Relaxed structures from a DFT study of interstitial N in HfZrO4 (P21)

They can include metastable forms and reference structures, such as a clean host or a free molecule. Learned potentials proposed many of the starting structures, and made any amorphous part.

A periodic cell (Hf16NO64Zr16, charge -3), relaxed in r2SCAN:
97
Lattice="-0.0046 0 10.5321 10.0993 0 5.2652 -0.0023 10.1551 5.266" pbc="T T T"
Zr 1.292 2.624 2.368
O 2.864 3.399 3.422
O 5.173 1.286 3.797
O 0.219 1.372 3.872
O 0.195 6.414 3.859
O 0.174 3.908 4.103
O 2.827 0.787 4.532
O 7.887 0.805 4.562
O 2.894 5.837 4.579
Hf 3.899 2.564 5.068
Hf 6.233 0.016 5.402
Hf 1.142 0.054 5.402
Hf 1.225 5.111 5.45
O 2.183 8.223 5.857
O 2.224 3.288 5.975
O 7.268 3.303 5.981
O 4.884 1.288 6.416
O 9.94 1.316 6.484
O 4.869 6.377 6.477
O 4.881 3.819 6.702
O 2.156 0.736 7.132
O 7.247 0.695 7.182
O 2.171 5.734 7.223
O 7.217 5.829 7.201
Zr 1.203 2.578 7.747
Zr 1.184 7.683 7.728
Zr 6.182 7.687 7.748
O 1.506 9.729 7.701
Zr 6.24 2.539 7.769
Zr 3.868 0.014 8.002
Zr 3.625 10.126 7.998
Zr 9.032 0.032 8.052
Zr 3.875 5.071 8.129
Zr 8.927 5.124 8.083
O 7.951 3.28 8.601
O 3.044 8.104 8.565
O 7.943 8.352 8.603
O 2.894 3.215 8.653
O 5.205 1.251 9.055
O 0.168 1.366 9.125
O 5.274 6.346 9.144
O 0.164 6.42 9.132
O 0.214 3.89 9.347
O 5.262 8.911 9.312
O 5.264 3.801 9.365
O 0.054 8.913 9.447
O 2.814 0.62 9.684
O 7.929 0.802 9.792
O 2.867 5.846 9.849
O 7.911 5.809 9.844
Hf 8.93 7.643 10.334
Hf 8.969 2.598 10.351
Hf 3.901 7.625 10.358
Hf 3.711 2.369 10.497
Hf 6.286 0.02 10.639
Hf 6.221 5.042 10.709
Hf 1.159 5.211 10.705
O 2.258 3.617 11.236
O 7.192 8.334 11.18
O 2.195 8.409 11.175
O 7.318 3.327 11.254
O 5.136 1.353 11.586
O 9.91 1.317 11.723
O 4.867 6.346 11.724
O 9.938 6.363 11.725
O 9.723 8.842 11.835
O 4.868 8.899 11.896
N 2.638 1.337 12.023
O 4.917 3.82 12.026
O 9.952 3.837 11.957
O 7.287 0.684 12.448
O 7.236 5.822 12.462
O 2.16 5.916 12.475
Zr 6.255 2.51 13.003
Zr 1.186 7.71 13.021
Zr 6.252 7.65 12.97
Zr 3.866 5.121 13.311
Zr 8.935 5.114 13.319
Zr 8.973 0.056 13.36
O 2.958 8.298 13.809
O 7.971 3.278 13.88
O 7.911 8.345 13.881
O 5.258 6.359 14.389
O 5.267 3.826 14.637
O 5.277 8.901 14.554
O 0.225 8.957 14.602
O 7.905 5.813 15.112
Hf 8.955 2.592 15.628
Hf 3.923 7.63 15.595
Hf 8.87 7.63 15.659
Hf 6.229 5.087 15.997
Hf 1.273 10.121 16.185
O 7.21 8.357 16.508
O 9.881 6.424 17.032
O 4.818 8.945 17.148
O 9.921 3.874 17.182
O 9.913 8.943 17.23

A periodic cell (Hf16NO64Zr16, charge -1), relaxed in r2SCAN:
97
Lattice="-0.0046 0 10.5321 10.0993 0 5.2652 -0.0023 10.1551 5.266" pbc="T T T"
O 1.993 0.373 2.09
Zr 1.161 2.47 2.547
O 2.894 3.245 3.335
O 0.16 1.26 3.924
O 5.232 1.266 3.872
O 0.184 6.372 3.859
O 0.172 3.836 4.099
O 2.846 0.757 4.575
O 7.9 0.766 4.569
O 2.858 5.779 4.55
Hf 3.886 2.548 5.093
Hf 1.165 0.015 5.445
Hf 6.234 0.002 5.432
Hf 1.18 5.094 5.44
O 2.167 8.271 5.912
O 2.193 3.27 5.959
O 7.283 3.288 5.975
O 4.852 6.337 6.448
O 4.854 1.273 6.458
O 9.777 1.259 6.542
O 4.872 3.806 6.654
O 2.142 0.688 7.214
O 7.163 0.672 7.207
O 2.148 5.764 7.198
O 7.195 5.764 7.199
Zr 1.194 2.565 7.744
Zr 6.24 2.551 7.727
Zr 6.231 7.607 7.736
Zr 1.202 7.68 7.698
Zr 8.901 0.002 8.06
Zr 3.863 5.067 8.072
Zr 8.924 5.085 8.066
Zr 3.86 10.135 8.067
O 2.944 3.16 8.572
O 7.972 3.217 8.594
O 2.934 8.287 8.593
O 7.949 8.332 8.602
O 5.269 1.249 9.123
O 5.223 6.345 9.119
O 0.156 6.404 9.111
O 0.196 1.304 9.164
O 5.287 3.819 9.3
O 0.237 3.862 9.344
O 0.188 8.905 9.324
O 5.246 8.894 9.319
O 2.984 0.474 9.834
O 7.901 0.718 9.848
O 7.9 5.812 9.825
O 2.812 5.896 9.782
Hf 3.917 2.414 10.338
Hf 8.929 2.542 10.382
Hf 3.867 7.613 10.35
Hf 8.941 7.635 10.359
Hf 1.201 0.075 10.737
Hf 6.224 5.052 10.696
Hf 1.109 5.244 10.672
O 2.453 3.768 11.131
O 7.271 3.27 11.238
O 7.245 8.347 11.213
O 2.182 8.38 11.206
N 2.133 2.364 11.287
O 4.85 6.321 11.698
O 9.904 6.36 11.727
O 4.879 1.223 11.759
O 9.906 1.299 11.766
O 4.87 8.864 11.91
O 9.891 8.887 11.902
O 4.944 3.777 11.966
O 9.925 3.824 11.951
O 7.215 5.78 12.447
O 2.138 5.908 12.445
O 7.221 0.692 12.457
Zr 6.255 2.532 13.028
Zr 6.221 7.601 12.986
Zr 1.169 7.678 13.014
Zr 3.815 5.056 13.261
Zr 8.918 5.101 13.318
Zr 3.879 10.127 13.301
Zr 8.925 0.033 13.353
O 2.931 8.262 13.818
O 7.973 3.254 13.886
O 7.931 8.307 13.856
O 5.214 6.316 14.355
O 5.255 3.796 14.602
O 0.207 8.935 14.606
O 5.276 8.855 14.575
O 7.897 5.823 15.1
Hf 3.868 7.601 15.595
Hf 8.903 7.654 15.61
Hf 8.98 2.574 15.656
Hf 6.214 5.074 15.954
Hf 6.221 10.127 15.968
O 7.23 8.337 16.497
O 9.839 6.411 17.018
O 9.998 3.844 17.192
O 4.853 8.859 17.191
O 9.897 8.928 17.19

A periodic cell (Hf16NO64Zr16, charge +1), relaxed in r2SCAN:
97
Lattice="-0.0046 0 10.5321 10.0993 0 5.2652 -0.0023 10.1551 5.266" pbc="T T T"
Zr 1.091 2.784 2.555
N 2.457 1.109 2.829
O 2.833 3.408 3.449
O 5.211 1.288 3.906
O 0.136 1.354 3.891
O 0.193 6.39 3.866
O 0.143 3.899 4.082
O 2.646 0.752 4.268
O 7.928 0.725 4.585
O 2.867 5.842 4.56
Hf 3.918 2.633 5.109
Hf 1.03 0.005 5.478
Hf 6.227 0.024 5.453
Hf 1.199 5.125 5.451
O 7.221 3.254 5.934
O 2.137 8.238 5.86
O 2.19 3.277 5.965
O 4.809 1.275 6.443
O 10.062 1.321 6.493
O 4.855 6.326 6.45
O 4.85 3.816 6.645
O 2.165 0.724 7.084
O 7.226 0.736 7.178
O 2.144 5.758 7.206
O 7.197 5.757 7.163
O 2.043 10.089 7.409
Zr 1.176 2.568 7.723
Zr 6.23 2.566 7.732
Zr 6.28 7.562 7.704
Zr 1.226 7.678 7.704
Zr 3.86 0.014 8.048
Zr 8.948 0.044 8.041
Zr 4.108 9.978 8.002
Zr 3.864 5.107 8.078
Zr 8.903 5.153 8.076
O 2.883 3.227 8.62
O 7.93 3.274 8.603
O 3.059 8.089 8.555
O 7.965 8.283 8.582
O 0.181 1.271 9.115
O 5.213 1.276 9.105
O 5.268 6.331 9.14
O 0.214 6.372 9.117
O 0.196 3.816 9.322
O 5.239 3.807 9.326
O 0.2 8.919 9.294
O 5.313 8.876 9.328
O 7.902 0.755 9.826
O 7.896 5.819 9.839
O 2.825 0.724 9.892
O 2.886 5.747 9.879
Hf 3.857 2.552 10.373
Hf 8.894 2.577 10.367
Hf 3.879 7.583 10.371
Hf 8.921 7.623 10.371
Hf 1.156 5.097 10.68
Hf 6.213 5.074 10.698
O 7.214 3.259 11.237
O 2.191 8.395 11.174
O 7.23 8.36 11.212
O 2.175 3.261 11.29
O 4.849 1.231 11.696
O 4.865 6.345 11.734
O 9.915 6.372 11.741
O 9.826 1.292 11.764
O 4.84 3.792 11.941
O 9.913 3.827 11.921
O 4.861 8.908 11.915
O 9.856 8.905 11.875
O 2.131 5.794 12.448
O 7.218 5.784 12.445
O 7.136 0.653 12.478
Zr 6.217 2.536 13
Zr 1.179 7.631 12.972
Zr 6.247 7.638 12.977
Zr 8.874 0.016 13.332
Zr 3.861 5.112 13.321
Zr 8.931 5.098 13.316
O 2.892 8.337 13.831
O 7.942 3.228 13.869
O 7.95 8.354 13.85
O 5.245 6.361 14.384
O 5.247 8.9 14.543
O 5.245 3.832 14.576
O 0.173 8.902 14.554
O 7.913 5.823 15.083
Hf 8.933 2.547 15.626
Hf 3.882 7.602 15.587
Hf 8.928 7.619 15.585
Hf 6.23 5.083 15.937
Hf 1.116 10.106 15.894
Hf 6.235 10.148 15.905
O 7.268 8.339 16.469
O 9.9 6.39 16.988
O 4.92 8.814 17.099
O 9.828 3.885 17.159
O 9.896 8.912 17.174

A periodic cell (Hf16NO64Zr16, charge +3), relaxed in r2SCAN:
97
Lattice="-0.0046 0 10.5321 10.0993 0 5.2652 -0.0023 10.1551 5.266" pbc="T T T"
O 2.204 0.839 1.866
Zr 1.141 2.545 2.553
O 2.902 3.241 3.303
O 5.224 1.259 3.831
O 0.204 1.283 3.856
O 0.221 6.353 3.852
O 0.208 3.827 4.085
O 2.855 0.717 4.544
O 7.893 0.735 4.531
O 2.881 5.822 4.538
Hf 3.879 2.505 5.079
Hf 6.225 0.021 5.416
Hf 1.204 5.085 5.443
O 7.241 3.25 5.939
O 2.246 3.298 5.968
O 2.233 8.41 5.986
O 4.857 1.276 6.457
O 9.935 1.305 6.464
O 4.856 6.331 6.452
O 4.899 3.8 6.644
O 2.16 0.685 7.17
O 7.223 0.71 7.159
O 7.152 5.727 7.236
O 2.178 5.79 7.273
Zr 1.21 2.525 7.719
Zr 6.289 2.541 7.703
Zr 1.185 7.661 7.701
Zr 6.213 7.593 7.762
Zr 8.918 0.018 8.047
Zr 3.92 5.001 7.961
Zr 3.863 10.149 8.03
Zr 3.857 0.012 8.055
Zr 8.881 5.102 8.123
O 2.92 3.233 8.62
O 7.982 3.227 8.603
O 7.954 8.311 8.589
O 2.88 8.288 8.663
O 0.189 1.265 9.122
O 5.261 1.27 9.115
O 0.153 6.386 9.091
O 5.074 6.339 9.154
O 0.142 3.769 9.294
O 5.292 3.809 9.306
O 0.195 8.906 9.304
O 5.268 8.896 9.319
O 7.923 0.725 9.824
O 2.843 0.802 9.807
O 7.875 5.853 9.836
Hf 4.022 2.47 10.292
O 2.751 5.683 10.274
Hf 8.94 2.538 10.38
Hf 8.919 7.643 10.359
Hf 3.931 7.718 10.412
Hf 0.683 5.138 10.615
Hf 1.179 0.031 10.691
Hf 6.224 5.078 10.718
Hf 1.181 10.141 10.688
O 7.315 3.335 11.232
O 2.319 3.68 11.166
O 7.241 8.372 11.225
O 2.178 8.303 11.261
N 2.899 4.95 11.469
O 4.881 1.221 11.697
O 9.932 1.28 11.717
O 9.926 6.361 11.707
O 4.858 6.387 11.77
O 4.969 3.746 11.932
O 9.965 3.815 11.933
O 4.85 8.919 11.905
O 9.917 8.917 11.9
O 7.231 0.694 12.414
O 2 5.541 12.424
O 7.195 5.817 12.456
Zr 6.272 2.488 12.987
Zr 1.118 7.719 13.038
Zr 6.223 7.66 12.988
Zr 8.876 5.065 13.241
Zr 8.92 0.014 13.308
Zr 4.014 5.035 13.416
O 7.932 3.242 13.851
O 2.875 8.318 13.872
O 7.926 8.341 13.874
O 5.323 6.356 14.433
O 5.25 3.809 14.601
O 0.202 8.905 14.577
O 5.222 8.894 14.577
O 8.01 5.751 15.143
Hf 8.877 2.484 15.601
Hf 3.889 7.618 15.633
Hf 8.881 7.686 15.605
Hf 6.268 5.087 15.97
Hf 6.248 10.111 15.952
O 7.213 8.311 16.499
O 9.774 6.432 17.071
O 9.878 3.816 17.176
O 4.869 8.86 17.21
O 9.903 8.924 17.173

A periodic cell (Hf16NO64Zr16, charge -2, atomic moments summing to 0.8 μB), relaxed in r2SCAN:
97
Lattice="-0.0046 0 10.5321 10.0993 0 5.2652 -0.0023 10.1551 5.266" pbc="T T T"
Zr 1.203 2.66 2.434
O 2.857 3.379 3.409
O 5.191 1.278 3.814
O 0.203 1.373 3.886
O 0.196 6.409 3.861
O 0.176 3.9 4.094
O 2.848 0.772 4.556
O 7.895 0.791 4.559
O 2.886 5.836 4.576
Hf 3.886 2.558 5.076
Hf 1.158 0.049 5.409
Hf 6.234 0.014 5.408
Hf 1.214 5.12 5.453
O 2.181 8.253 5.854
O 2.217 3.3 5.978
O 7.266 3.296 5.973
O 4.88 1.288 6.428
O 9.923 1.331 6.49
O 4.87 6.368 6.469
O 4.888 3.82 6.703
O 2.155 0.733 7.148
O 7.241 0.701 7.182
O 2.169 5.775 7.215
O 7.214 5.82 7.195
Zr 1.194 2.573 7.743
Zr 1.197 7.72 7.713
Zr 6.205 7.667 7.741
O 1.569 9.851 7.659
Zr 6.245 2.54 7.754
Zr 3.874 0.017 8.009
Zr 9.011 0.041 8.049
Zr 3.714 10.118 8.021
Zr 3.868 5.087 8.102
Zr 8.917 5.14 8.084
O 2.897 3.229 8.624
O 7.943 3.286 8.607
O 3.032 8.13 8.58
O 7.955 8.344 8.595
O 0.186 1.341 9.146
O 5.223 1.26 9.069
O 5.276 6.333 9.138
O 0.187 6.419 9.127
O 0.209 3.88 9.339
O 5.273 8.899 9.315
O 5.227 3.786 9.39
O 0.109 8.914 9.399
O 2.84 0.678 9.71
O 7.926 0.79 9.802
O 7.91 5.814 9.846
O 2.878 5.824 9.854
Hf 8.934 7.647 10.341
Hf 3.788 2.447 10.423
Hf 8.952 2.594 10.363
Hf 3.904 7.619 10.365
Hf 6.274 0.015 10.656
Hf 6.224 5.054 10.712
Hf 1.17 5.185 10.699
O 7.285 3.306 11.248
O 2.234 3.51 11.22
O 7.208 8.34 11.188
O 2.203 8.398 11.187
O 5.04 1.31 11.629
O 9.908 1.316 11.735
O 4.87 6.343 11.729
O 9.934 6.376 11.731
O 9.759 8.864 11.837
O 9.94 3.842 11.949
O 4.874 8.896 11.902
O 4.892 3.805 12.005
N 2.558 1.282 12.119
O 7.264 0.692 12.448
O 7.229 5.809 12.461
O 2.158 5.875 12.469
Zr 6.249 2.519 13.005
Zr 6.256 7.647 12.976
Zr 1.189 7.696 13.009
Zr 3.867 5.113 13.323
Zr 8.941 5.126 13.322
Zr 8.964 0.05 13.35
O 2.949 8.308 13.816
O 7.964 3.275 13.874
O 7.929 8.349 13.873
O 5.258 6.357 14.39
O 5.258 3.82 14.628
O 5.274 8.902 14.561
O 0.223 8.95 14.585
O 7.913 5.822 15.108
Hf 8.946 2.586 15.622
Hf 3.917 7.625 15.596
Hf 8.899 7.64 15.64
Hf 6.232 5.086 15.985
Hf 1.244 10.148 16.112
O 7.226 8.359 16.5
O 9.893 6.419 17.02
O 9.911 3.884 17.188
O 4.834 8.918 17.157
O 9.918 8.94 17.207

A periodic cell (Hf16NO64Zr16, atomic moments summing to 0.7 μB), relaxed in r2SCAN:
97
Lattice="-0.0046 0 10.5321 10.0993 0 5.2652 -0.0023 10.1551 5.266" pbc="T T T"
O 2.072 0.548 2.035
Zr 1.122 2.496 2.593
Zr 3.875 0.016 2.808
O 2.89 3.241 3.263
O 0.16 1.283 3.917
O 5.245 1.289 3.873
O 0.187 6.378 3.868
O 0.19 3.833 4.096
O 2.861 5.806 4.546
O 2.848 0.783 4.579
O 7.918 0.799 4.576
Hf 3.89 2.565 5.094
Hf 6.242 0.026 5.427
Hf 1.179 5.118 5.436
Hf 1.176 0.029 5.454
O 2.2 3.299 5.937
O 2.182 8.325 5.934
O 7.307 3.331 5.971
O 4.867 1.301 6.45
O 9.861 1.295 6.52
O 4.849 6.362 6.461
O 4.882 3.832 6.655
O 2.156 0.718 7.206
O 7.199 0.717 7.186
O 2.155 5.788 7.186
O 7.19 5.783 7.208
Zr 1.198 2.586 7.73
Zr 6.26 2.58 7.705
Zr 6.229 7.63 7.749
Zr 1.204 7.673 7.724
Zr 3.878 0.004 8.044
Zr 8.901 0.021 8.062
Zr 3.862 5.087 8.072
Zr 8.917 5.104 8.069
O 2.957 3.177 8.555
O 7.988 3.231 8.595
O 2.913 8.357 8.604
O 7.946 8.357 8.612
O 5.296 1.269 9.102
O 0.129 6.442 9.108
O 5.217 6.361 9.135
O 0.227 1.326 9.171
O 5.305 3.831 9.303
O 0.194 8.932 9.331
O 5.252 8.909 9.33
O 0.24 3.895 9.353
O 2.953 0.593 9.844
O 7.906 5.832 9.831
O 2.779 5.963 9.754
O 7.913 0.737 9.856
Hf 4.012 2.442 10.311
Hf 8.922 2.563 10.397
Hf 3.865 7.647 10.353
Hf 8.932 7.644 10.366
Hf 1.197 0.032 10.732
Hf 6.223 5.091 10.704
Hf 1.079 5.321 10.672
N 2.539 3.818 10.982
O 2.114 2.54 11.195
O 7.269 3.299 11.239
O 2.181 8.394 11.224
O 7.253 8.376 11.226
O 4.835 6.351 11.712
O 9.906 6.38 11.732
O 4.882 1.26 11.755
O 9.915 1.318 11.764
O 9.926 3.849 11.947
O 4.872 8.901 11.921
O 9.914 8.91 11.928
O 4.96 3.813 11.974
O 7.211 5.814 12.446
O 2.14 5.903 12.442
O 7.228 0.716 12.461
Zr 6.269 2.556 13.039
Zr 6.219 7.637 12.993
Zr 1.169 7.69 13.024
Zr 3.842 5.098 13.279
Zr 8.913 5.125 13.32
Zr 8.931 0.053 13.36
O 2.916 8.308 13.847
O 7.98 3.277 13.888
O 7.92 8.354 13.87
O 5.223 6.356 14.373
O 5.242 3.826 14.605
O 0.199 8.936 14.616
O 5.262 8.888 14.591
O 7.894 5.859 15.101
Hf 8.989 2.597 15.649
Hf 3.878 7.625 15.613
Hf 8.895 7.692 15.618
Hf 6.216 5.107 15.958
Hf 6.237 10.143 15.975
O 7.226 8.361 16.508
O 9.812 6.445 17.041
O 10.049 3.868 17.207
O 4.858 8.89 17.202
O 9.905 8.952 17.203

A periodic cell (Hf16NO64Zr16, charge +2, atomic moments summing to 0.8 μB), relaxed in r2SCAN:
97
Lattice="-0.0046 0 10.5321 10.0993 0 5.2652 -0.0023 10.1551 5.266" pbc="T T T"
Zr 1.074 2.834 2.524
N 2.245 1.032 2.904
O 2.851 3.359 3.424
O 5.189 1.274 3.917
O 0.134 1.363 3.902
O 0.195 6.395 3.87
O 0.148 3.911 4.07
O 2.649 0.691 4.198
O 2.867 5.823 4.549
O 7.927 0.725 4.586
Hf 3.931 2.658 5.13
Hf 6.243 0.025 5.481
Hf 1.195 5.128 5.453
O 7.219 3.246 5.936
O 2.161 8.265 5.868
O 2.19 3.278 5.958
O 4.867 6.324 6.441
O 4.808 1.28 6.451
O 10.081 1.332 6.497
O 4.853 3.819 6.645
O 2.171 0.734 7.07
O 7.228 0.747 7.188
O 7.202 5.746 7.156
O 2.154 5.775 7.197
O 2.072 10.107 7.414
Zr 1.174 2.571 7.721
Zr 6.234 2.576 7.741
Zr 6.308 7.533 7.704
Zr 1.238 7.667 7.706
Zr 8.94 0.043 8.047
Zr 4.209 9.955 8.021
Zr 3.863 0.011 8.051
Zr 3.868 5.11 8.073
Zr 8.902 5.165 8.082
O 2.88 3.239 8.617
O 7.934 3.283 8.608
O 3.081 8.123 8.553
O 7.974 8.28 8.579
O 0.175 1.268 9.11
O 5.213 1.274 9.121
O 5.267 6.33 9.137
O 0.214 6.372 9.108
O 0.194 3.817 9.317
O 5.236 3.809 9.323
O 0.217 8.927 9.287
O 5.347 8.872 9.322
O 7.903 0.756 9.834
O 7.894 5.827 9.835
O 2.817 0.732 9.881
O 2.88 5.766 9.868
Hf 3.853 2.554 10.363
Hf 8.894 2.584 10.367
Hf 3.875 7.577 10.373
Hf 8.921 7.625 10.374
Hf 1.151 5.108 10.665
Hf 6.215 5.072 10.7
Hf 1.007 10.142 10.778
O 7.211 3.253 11.244
O 2.194 8.393 11.178
O 7.243 8.371 11.225
O 2.172 3.267 11.286
O 4.796 1.219 11.735
O 4.861 6.341 11.733
O 9.918 6.38 11.742
O 9.812 1.29 11.775
O 4.842 3.787 11.933
O 9.915 3.828 11.914
O 4.868 8.903 11.917
O 9.887 8.918 11.882
O 7.217 5.788 12.44
O 7.097 0.648 12.495
O 2.12 5.776 12.453
Zr 6.223 2.551 12.999
Zr 1.182 7.622 12.978
Zr 6.247 7.631 12.984
Zr 8.857 0.018 13.332
Zr 3.86 5.101 13.31
Zr 8.928 5.102 13.308
O 2.888 8.338 13.83
O 7.951 8.366 13.848
O 7.941 3.232 13.868
O 5.241 6.351 14.373
O 0.168 8.905 14.546
O 5.251 3.826 14.573
O 5.239 8.896 14.558
O 7.914 5.83 15.073
Hf 8.93 2.55 15.621
Hf 3.88 7.583 15.583
Hf 8.927 7.619 15.574
Hf 6.239 5.081 15.928
Hf 1.104 10.11 15.863
Hf 6.239 10.146 15.906
O 7.278 8.345 16.467
O 9.902 6.399 16.983
O 9.815 3.9 17.148
O 4.944 8.802 17.12
O 9.898 8.914 17.172

A periodic cell (Hf16NO64Zr16, charge +1), relaxed in r2SCAN:
97
Lattice="-0.0046 0 10.5321 10.0993 0 5.2652 -0.0023 10.1551 5.266" pbc="T T T"
Zr 1.158 2.637 2.486
Zr 4.005 0.028 2.861
O 2.895 3.267 3.365
O 0.219 1.286 3.854
O 5.303 1.305 3.909
O 0.176 6.335 3.86
O 0.21 3.823 4.065
O 2.839 0.773 4.479
O 7.957 0.711 4.604
O 2.856 5.808 4.595
Hf 3.884 2.576 5.104
Hf 1.176 0.022 5.434
Hf 6.261 0.021 5.45
Hf 1.168 5.105 5.456
O 2.208 3.279 5.993
O 7.253 3.281 5.974
O 2.038 8.153 5.952
O 4.853 1.284 6.459
O 9.918 1.291 6.522
O 4.82 6.381 6.461
O 4.865 3.825 6.675
O 2.179 0.712 7.241
O 7.176 0.705 7.223
O 2.119 5.729 7.243
O 7.189 5.805 7.184
Zr 6.226 2.561 7.747
Zr 6.22 7.636 7.703
Zr 1.195 2.571 7.756
Zr 1.179 7.602 7.763
Zr 8.902 5.098 8.05
Zr 8.906 0.038 8.103
Zr 3.87 5.107 8.057
O 7.964 3.24 8.597
O 7.907 8.317 8.6
O 2.889 8.39 8.584
O 2.905 3.235 8.694
O 0.18 1.234 9.111
O 0.159 6.355 9.145
O 5.222 6.398 9.127
O 5.074 1.327 9.169
O 5.322 3.893 9.311
O 0.188 8.916 9.338
O 5.258 8.924 9.323
O 0.218 3.803 9.357
O 7.868 0.792 9.838
O 7.901 5.81 9.82
O 2.85 5.862 9.829
Hf 8.929 2.571 10.375
Hf 3.87 7.64 10.352
Hf 8.875 7.568 10.356
Hf 3.973 2.779 10.475
Hf 6.188 0.047 10.689
N 2.559 1.156 10.703
Hf 1.17 5.122 10.704
Hf 6.235 5.155 10.722
O 7.264 3.324 11.242
O 7.225 8.338 11.223
O 2.203 8.401 11.213
O 2.268 3.47 11.353
O 9.916 1.288 11.72
O 9.871 6.342 11.748
O 4.844 6.399 11.739
O 4.905 1.369 11.768
O 9.92 3.818 11.943
O 4.881 8.911 11.91
O 4.92 3.91 11.967
O 9.844 8.886 11.954
O 2.374 0.784 12.157
O 7.198 0.731 12.463
O 2.136 5.84 12.457
O 7.212 5.805 12.471
Zr 6.263 2.598 13.017
Zr 1.165 7.625 12.978
Zr 6.231 7.638 13.025
Zr 8.888 0.005 13.286
Zr 8.918 5.09 13.342
Zr 3.91 10.121 13.26
Zr 3.829 5.144 13.356
O 2.944 8.216 13.791
O 7.974 3.236 13.896
O 7.946 8.345 13.881
O 5.214 6.379 14.416
O 0.118 8.823 14.531
O 5.243 3.836 14.601
O 5.288 8.915 14.56
O 7.879 5.835 15.103
O 2.93 10.131 15.289
Hf 8.935 2.54 15.645
Hf 8.903 7.642 15.629
Hf 3.824 7.677 15.617
Hf 0.924 10 15.925
Hf 6.201 5.106 15.965
O 7.233 8.406 16.492
O 9.883 6.372 16.998
O 9.919 3.837 17.199
O 4.836 8.934 17.176
O 9.908 8.911 17.172

A periodic cell (Hf16NO64Zr16, atomic moments summing to 0.7 μB), relaxed in r2SCAN:
97
Lattice="-0.0046 0 10.5321 10.0993 0 5.2652 -0.0023 10.1551 5.266" pbc="T T T"
O 2.049 0.487 2.053
Zr 1.099 2.471 2.606
O 2.881 3.218 3.276
O 0.144 1.242 3.933
O 5.237 1.265 3.868
O 0.181 6.353 3.867
O 0.173 3.81 4.106
O 2.844 0.748 4.581
O 7.916 0.767 4.579
O 2.856 5.777 4.554
Hf 3.881 2.537 5.086
Hf 6.234 -0.001 5.422
Hf 1.171 5.09 5.442
O 2.193 3.268 5.941
O 2.173 8.295 5.928
O 7.297 3.299 5.968
O 4.858 1.272 6.449
O 9.835 1.271 6.534
O 4.843 6.334 6.461
O 4.874 3.804 6.642
O 2.146 0.683 7.205
O 7.182 0.682 7.189
O 2.145 5.759 7.191
O 7.187 5.757 7.204
Zr 1.199 2.556 7.731
Zr 6.256 2.553 7.698
Zr 6.225 7.604 7.749
Zr 1.195 7.654 7.715
Zr 3.861 5.064 8.064
Zr 8.909 5.078 8.072
Zr 3.864 10.14 8.071
O 2.956 3.147 8.563
O 7.987 3.2 8.591
O 2.912 8.308 8.599
O 7.943 8.33 8.611
O 5.287 1.241 9.104
O 5.212 6.339 9.133
O 0.142 6.405 9.119
O 0.224 1.3 9.178
O 5.307 3.816 9.283
O 0.187 8.897 9.325
O 5.244 8.884 9.325
O 0.243 3.862 9.355
O 2.954 0.529 9.83
O 7.898 5.807 9.829
O 2.791 5.9 9.769
O 7.9 0.707 9.856
Hf 4.013 2.414 10.287
Hf 8.912 2.53 10.403
Hf 3.86 7.614 10.35
Hf 8.932 7.624 10.364
Hf 1.197 0.025 10.735
Hf 6.215 5.066 10.699
Hf 1.075 5.282 10.669
Hf 1.163 10.154 10.72
O 2.519 3.782 11.035
N 2.157 2.514 11.249
O 7.254 3.27 11.233
O 7.245 8.346 11.223
O 2.172 8.358 11.215
O 4.876 1.228 11.748
O 4.833 6.324 11.716
O 9.896 6.355 11.735
O 9.905 1.29 11.773
O 4.926 3.782 11.948
O 4.867 8.869 11.911
O 9.902 8.887 11.918
O 9.921 3.82 11.951
O 7.203 5.776 12.448
O 2.131 5.863 12.441
O 7.22 0.689 12.462
Zr 6.253 2.532 13.025
Zr 6.213 7.608 12.988
Zr 1.166 7.658 13.021
Zr 3.837 5.076 13.29
Zr 8.908 5.095 13.323
Zr 3.871 10.125 13.301
Zr 8.889 10.147 13.328
Zr 8.928 0.027 13.361
O 2.921 8.262 13.835
O 7.975 3.242 13.883
O 7.921 8.314 13.866
O 5.22 6.325 14.376
O 5.24 3.799 14.592
O 0.202 8.914 14.613
O 5.263 8.859 14.584
O 7.896 5.823 15.102
Hf 8.983 2.567 15.649
Hf 3.871 7.603 15.611
Hf 8.893 7.661 15.618
Hf 6.21 5.079 15.955
Hf 6.228 10.112 15.977
O 7.221 8.33 16.506
O 9.822 6.414 17.027
O 10.04 3.852 17.203
O 4.851 8.859 17.2
O 9.897 8.922 17.2
